Relaxed crystal structures

Sc3InSe6 (P-6m2), relaxed in r2SCAN+rVV10:
{"group": "P-6m2", "cell": {"a": 4.313, "c": 16.286}, "sites": [["Sc", "1a", 0, 0, 0], ["Sc", "2h", "1/3", "2/3", 0.2488], ["In", "1f", "2/3", "1/3", 0.5], ["Se", "1d", "1/3", "2/3", 0.5], ["Se", "1e", "2/3", "1/3", 0], ["Se", "2g", 0, 0, 0.1675], ["Se", "2i", "2/3", "1/3", 0.3279]]}

Sc3InSe6 (I41/amd), relaxed in r2SCAN+rVV10:
{"group": "I4_1/amd", "origin": 2, "cell": {"a": 7.89, "c": 33.304}, "sites": [["In", "8e", 0, 0.25, 0.2041], ["Sc", "8c", 0, 0, 0], ["Sc", "16h", 0, -0.023, 0.3324], ["Se", "16h", 0, -0.0127, 0.2513], ["Se", "16h", 0, 0.0097, 0.0801], ["Se", "16h", 0, 0.0255, 0.4136]]}

Sc3InSe6 (Fdd2), relaxed in r2SCAN+rVV10:
{"group": "Fdd2", "cell": {"a": 11.015, "b": 7.708, "c": 23.057}, "sites": [["In", "8a", 0, 0, 0.251], ["Sc", "8a", 0, 0, 0.7527], ["Sc", "8a", 0, 0, 0.0846], ["Sc", "8a", 0, 0, 0.9204], ["Se", "16b", 0.004, 0.2464, 0.003], ["Se", "16b", 0.0039, 0.2506, 0.1697], ["Se", "16b", 0.0055, 0.2544, 0.3356]]}

Sc3InSe6 (C222), relaxed in r2SCAN+rVV10:
{"group": "C222", "cell": {"a": 10.936, "b": 7.706, "c": 23.118}, "sites": [["In", "4k", 0.25, 0.25, 0.0041], ["In", "4k", 0.25, 0.25, 0.1725], ["Sc", "4k", 0.25, 0.25, 0.3348], ["Sc", "4k", 0.25, 0.25, 0.5011], ["Sc", "4i", 0, 0, 0.0822], ["Sc", "4i", 0, 0, 0.2527], ["Sc", "4j", 0, 0.5, 0.2506], ["Sc", "4j", 0, 0.5, 0.4178], ["Se", "4g", 0, 0.2447, 0], ["Se", "4h", 0, 0.2529, 0.5], ["Se", "8l", 0.0004, 0.246, 0.1696], ["Se", "8l", 0.004, 0.2544, 0.333], ["Se", "8l", 0.2467, -0.0011, 0.0836], ["Se", "8l", 0.2495, -0.0041, 0.2544], ["Se", "8l", 0.2534, 0.0039, 0.4189]]}

Sc3InSe6 (P2/c), relaxed in r2SCAN+rVV10:
{"group": "P2/c", "cell": {"a": 6.678, "b": 46.323, "c": 6.68, "beta": 109.48}, "sites": [["In", "2e", 0, 0.9376, 0.25], ["In", "2e", 0, 0.0249, 0.25], ["In", "2e", 0, 0.105, 0.25], ["In", "2f", 0.5, 0.0663, 0.25], ["Sc", "2e", 0, 0.1915, 0.25], ["Sc", "2e", 0, 0.4377, 0.25], ["Sc", "2e", 0, 0.5208, 0.25], ["Sc", "2e", 0, 0.6027, 0.25], ["Sc", "2e", 0, 0.6859, 0.25], ["Sc", "2f", 0.5, 0.1513, 0.25], ["Sc", "2f", 0.5, 0.2323, 0.25], ["Sc", "2f", 0.5, 0.3153, 0.25], ["Sc", "2f", 0.5, 0.5612, 0.25], ["Sc", "2f", 0.5, 0.6444, 0.25], ["Sc", "2f", 0.5, 0.7264, 0.25], ["Sc", "2f", 0.5, 0.8095, 0.25], ["Se", "4g", 0.2575, 0.9353, 0.0093], ["Se", "4g", 0.2462, 0.0223, 0.0087], ["Se", "4g", 0.2448, 0.1069, 0.0047], ["Se", "4g", 0.2516, 0.1911, 0.0024], ["Se", "4g", 0.2569, 0.2742, 0.0013], ["Se", "4g", 0.2487, 0.3552, -0.0071], ["Se", "4g", 0.2471, 0.4382, -0.0029], ["Se", "4g", 0.2429, 0.5213, -0.0013], ["Se", "4g", 0.2513, 0.6023, 0.0072], ["Se", "4g", 0.253, 0.6853, 0.003], ["Se", "4g", 0.2571, 0.7683, 0.0008], ["Se", "4g", 0.252, 0.8493, -0.0072]]}

Sc3InSe6 (P3m1), relaxed in r2SCAN+rVV10:
{"group": "P3m1", "cell": {"a": 3.923, "c": 19.236}, "sites": [["Se", "1a", 0, 0, 0], ["Sc", "1b", "1/3", "2/3", 0.0687], ["Se", "1c", "2/3", "1/3", 0.1525], ["In", "1c", "2/3", "1/3", 0.2829], ["Se", "1b", "1/3", "2/3", 0.3495], ["Se", "1a", 0, 0, 0.5142], ["Sc", "1b", "1/3", "2/3", 0.5828], ["Se", "1c", "2/3", "1/3", 0.6729], ["Sc", "1a", 0, 0, 0.7658], ["Se", "1b", "1/3", "2/3", 0.8323]]}

Sc3InSe6 (C2/m), relaxed in r2SCAN+rVV10:
{"group": "C2/m", "cell": {"a": 20.386, "b": 3.919, "c": 13.428, "beta": 110.17}, "sites": [["Sc", "2a", 0, 0, 0], ["Sc", "2c", 0, 0, 0.5], ["Sc", "4i", 0.3297, 0, 0.3273], ["Sc", "4i", 0.1616, 0, 0.9171], ["In", "4i", 0.1334, 0.5, 0.3109], ["Se", "4i", 0.0632, 0, 0.2091], ["Se", "4i", 0.2641, 0.5, 0.391], ["Se", "4i", 0.0802, 0.5, 0.4684], ["Se", "4i", 0.2581, 0, 0.1183], ["Se", "4i", 0.9117, 0, 0.2925], ["Se", "4i", 0.0847, 0.5, 0.9706]]}

Sc3InSe6 (C2/m), relaxed in r2SCAN+rVV10:
{"group": "C2/m", "cell": {"a": 26.133, "b": 7.87, "c": 11.142, "beta": 115.1}, "sites": [["In", "4i", 0.4165, 0, 0.5414], ["In", "4i", 0.7504, 0, 0.8763], ["Sc", "2c", 0, 0, 0.5], ["Sc", "2b", 0, 0.5, 0], ["Sc", "4i", 0.3444, 0, 0.85], ["Sc", "4i", 0.1684, 0, 0.6549], ["Sc", "4f", 0.25, 0.25, 0.5], ["Sc", "8j", 0.5796, 0.2618, 0.8406], ["Se", "4i", 0.1739, 0, 0.4294], ["Se", "4i", 0.9966, 0, 0.2577], ["Se", "8j", 0.0813, 0.2595, 0.0754], ["Se", "4i", 0.5055, 0, 0.7603], ["Se", "4i", 0.3286, 0, 0.5887], ["Se", "8j", 0.4156, 0.2655, 0.4045], ["Se", "4i", 0.8377, 0, 0.1018], ["Se", "4i", 0.6589, 0, 0.9121], ["Se", "8j", 0.7526, 0.269, 0.7462]]}

Sc3InSe6 (P2), relaxed in r2SCAN+rVV10:
{"group": "P2", "cell": {"a": 6.678, "b": 46.313, "c": 6.678, "beta": 109.43}, "sites": [["In", "1a", 0, 0.8962, 0], ["In", "1a", 0, 0.9833, 0], ["In", "1a", 0, 0.0628, 0], ["In", "1b", 0, 0.9323, 0.5], ["In", "1b", 0, 0.0202, 0.5], ["In", "1c", 0.5, 0.0242, 0], ["In", "1c", 0.5, 0.111, 0], ["In", "1d", 0.5, 0.8923, 0.5], ["Sc", "1a", 0, 0.1511, 0], ["Sc", "1a", 0, 0.3974, 0], ["Sc", "1a", 0, 0.4806, 0], ["Sc", "1a", 0, 0.5626, 0], ["Sc", "1a", 0, 0.6457, 0], ["Sc", "1b", 0, 0.2739, 0.5], ["Sc", "1b", 0, 0.357, 0.5], ["Sc", "1b", 0, 0.439, 0.5], ["Sc", "1b", 0, 0.5222, 0.5], ["Sc", "1b", 0, 0.7682, 0.5], ["Sc", "1b", 0, 0.8511, 0.5], ["Sc", "1c", 0.5, 0.1919, 0], ["Sc", "1c", 0.5, 0.275, 0], ["Sc", "1c", 0.5, 0.521, 0], ["Sc", "1c", 0.5, 0.6042, 0], ["Sc", "1c", 0.5, 0.6862, 0], ["Sc", "1c", 0.5, 0.7693, 0], ["Sc", "1d", 0.5, 0.15, 0.5], ["Sc", "1d", 0.5, 0.2334, 0.5], ["Sc", "1d", 0.5, 0.3154, 0.5], ["Sc", "1d", 0.5, 0.3986, 0.5], ["Sc", "1d", 0.5, 0.6446, 0.5], ["Sc", "1d", 0.5, 0.7277, 0.5], ["Sc", "1d", 0.5, 0.8096, 0.5], ["Se", "2e", 0.2508, 0.892, 0.7554], ["Se", "2e", 0.2474, 0.9361, 0.2601], ["Se", "2e", 0.2458, 0.98, 0.7593], ["Se", "2e", 0.2587, 0.0228, 0.2602], ["Se", "2e", 0.2432, 0.0647, 0.7551], ["Se", "2e", 0.2504, 0.1095, 0.2433], ["Se", "2e", 0.2442, 0.1518, 0.7454], ["Se", "2e", 0.2581, 0.1911, 0.2506], ["Se", "2e", 0.2572, 0.234, 0.7513], ["Se", "2e", 0.253, 0.2744, 0.2531], ["Se", "2e", 0.2486, 0.315, 0.7429], ["Se", "2e", 0.2515, 0.3575, 0.2571], ["Se", "2e", 0.247, 0.398, 0.747], ["Se", "2e", 0.2429, 0.4385, 0.2485], ["Se", "2e", 0.2429, 0.4811, 0.7486], ["Se", "2e", 0.247, 0.5216, 0.247], ["Se", "2e", 0.2514, 0.5621, 0.7571], ["Se", "2e", 0.2485, 0.6047, 0.2429], ["Se", "2e", 0.253, 0.6452, 0.753], ["Se", "2e", 0.2571, 0.6857, 0.2515], ["Se", "2e", 0.257, 0.7282, 0.7513], ["Se", "2e", 0.2529, 0.7688, 0.253], ["Se", "2e", 0.249, 0.8092, 0.7436], ["Se", "2e", 0.2464, 0.8519, 0.2544]]}

Sc3InSe6 (Pna21), relaxed in r2SCAN+rVV10:
{"group": "Pna2_1", "cell": {"a": 6.743, "b": 11.608, "c": 12.574}, "sites": [["Sc", "4a", 0.64, 0.8312, 0], ["In", "4a", 0.1737, 0.3429, 0.7693], ["Sc", "4a", 0.8025, 0.6693, 0.5468], ["Sc", "4a", 0.6717, 0.4974, 1.0151], ["Se", "4a", 0.3158, 0.8357, 0.8936], ["Se", "4a", -0.0017, 0.4927, 0.6382], ["Se", "4a", 0.4721, 0.6603, 0.6482], ["Se", "4a", 0.4971, 0.6721, 0.1423], ["Se", "4a", 0.8459, 0.3281, 0.9017], ["Se", "4a", 0.3318, 0.4954, 0.9041]]}

Sc3InSe6 (Pna21), relaxed in r2SCAN+rVV10:
{"group": "Pna2_1", "cell": {"a": 6.815, "b": 11.798, "c": 12.546}, "sites": [["Sc", "4a", 0.6843, 0.8389, 0], ["Sc", "4a", 0.1706, 0.3326, 0.7722], ["In", "4a", 0.8402, 0.6604, 0.6779], ["Sc", "4a", 0.6621, 0.4898, 0.9838], ["Se", "4a", 0.3433, 0.8343, 0.888], ["Se", "4a", 0.0281, 0.4821, 0.6238], ["Se", "4a", 0.475, 0.6428, 0.641], ["Se", "4a", 0.5105, 0.6728, 0.1262], ["Se", "4a", 0.8421, 0.3314, 0.8781], ["Se", "4a", 0.3288, 0.499, 0.8855]]}

Sc3InSe6 (C2/c), relaxed in r2SCAN+rVV10:
{"group": "C2/c", "cell": {"a": 6.691, "b": 11.593, "c": 37.542, "beta": 93.36}, "sites": [["Sc", "4e", 0, 0.5829, 0.25], ["Sc", "8f", 0.1388, 0.4171, 0.1673], ["Sc", "8f", 0.1388, 0.2497, 0.6672], ["Sc", "8f", 0.1396, 0.0837, 0.1672], ["Sc", "8f", 0.2213, 0.4173, 0.415], ["In", "4c", 0.25, 0.25, 0], ["In", "8f", 0.2482, 0.0835, 0.4946], ["Se", "8f", 0.0366, 0.0827, 0.8735], ["Se", "8f", 0.044, 0.2525, 0.3735], ["Se", "8f", 0.0429, 0.4189, 0.8742], ["Se", "8f", 0.0881, 0.4119, 0.0422], ["Se", "8f", 0.095, 0.2426, 0.5423], ["Se", "8f", 0.109, 0.0811, 0.0423], ["Se", "8f", 0.1779, 0.2524, 0.792], ["Se", "8f", 0.178, 0.42, 0.2915], ["Se", "8f", 0.1863, 0.084, 0.292]]}
